Ag4TiTeS3 (Cm)

Ag4TiTeS3 was derived from Ag4TiTe4 (I-42m; itself a constructed crystal) by replacing 75% of the Te by S in an ordered pattern.

How was it computed?
The geometry is from HSE06 (our DFT code, 420 eV cutoff) under symmetry constraints. Values from r2SCAN (our DFT code) and the machine-learned potential PET-OMat-S follow a separate relaxation.

Computing times, on virtual CPUs of a shared AMD EPYC server
Method | k-points | One run
HSE06 (our DFT code) | 3×3×3 | 2.1 min on 1 CPU
r2SCAN (our DFT code) | 6×6×6 | 3 min on 1 CPU
mBJ (VASP) | 6×6×6 | not given
TASK (VASP) | 6×6×6 | not given
PET-OMat-S | n/a | under 1 s on 1 CPU
PBEsol+DMFT (w2dynamics) | 6×6×6 | not given
One run is the wall time to compute the 9-atom cell from scratch, at fixed geometry with those k-points, plus any analysis of its bands, orbitals and charges, which differs between methods. Semilocal runs correct the energies, forces and stresses of HSE06 (our DFT code) for a coarse k-mesh, and a single run's time leaves them out. DMFT's k-points and times are for primitive cells, which can have fewer atoms, and one run covers its bands and all the iterations of its loop.

Spin-orbit coupling is left out of the properties listed below, though the crystal holds Te. The formation energy's elemental references include the S8 molecule. The HSE06 k-mesh is coarse, which can put its gap about 0.05 eV off.

What does the calculation predict?
Property | HSE06 | r2SCAN | PET-OMat-S
Band gap (eV) | 2.02 | 1.39 | n/a
Formation energy (eV/atom) | −0.539 | −0.522 | −0.430
Volume per atom (Å³) | 24.30 | 23.70 | 24.33
Bulk modulus (GPa) | n/a | n/a | 39
Harmonic-mean electron mass (m_e) | n/a | 1.994 | n/a
Shear modulus (GPa) | n/a | n/a | 14

In HSE06 the gap is indirect. Local-orbital PBEsol in the program SIESTA has no result, as its relaxation didn't settle in 14 steps. Dynamical mean-field theory (PBEsol+DMFT in w2dynamics; U = 3.7 eV and J = 0.57 eV on Ti d; a static U of 3 eV on S p and 2 eV on Te p) describes the paramagnet at 600 K. Such results depend on U and J, and a gap is typically 0.6 eV off. The paramagnet is an insulator, whose states are 4% Ti d just below the gap and 69% just above. It has a gap of about 1.2 eV and no large unscreened d moment.

What is known of its stability?
At 0 K, HSE06 finds no imaginary vibration at the zone centre. Its HSE06 energy of mixing from Ag4TiTe4 and Ag4TiS4 in the I-42m structure is +4 meV/atom.

Where are the atoms?
The crystal is monoclinic (Cm). Its primitive cell in POSCAR format:
Ag4TiTeS3
1.0
2.2168 -6.8436 0.0587
7.1918 0.1643 0.0587
-4.6701 3.3153 4.3531
Ti Ag S Te
1 4 3 1
Direct
0.0093 0.0093 0.0131
0.0211 0.5139 0.5174
0.5139 0.0211 0.5174
0.234 0.234 0.93
0.746 0.746 0.045
0.9023 0.3387 0.0051
0.3387 0.9023 0.0051
0.1064 0.1064 0.4383
0.6283 0.6283 0.5288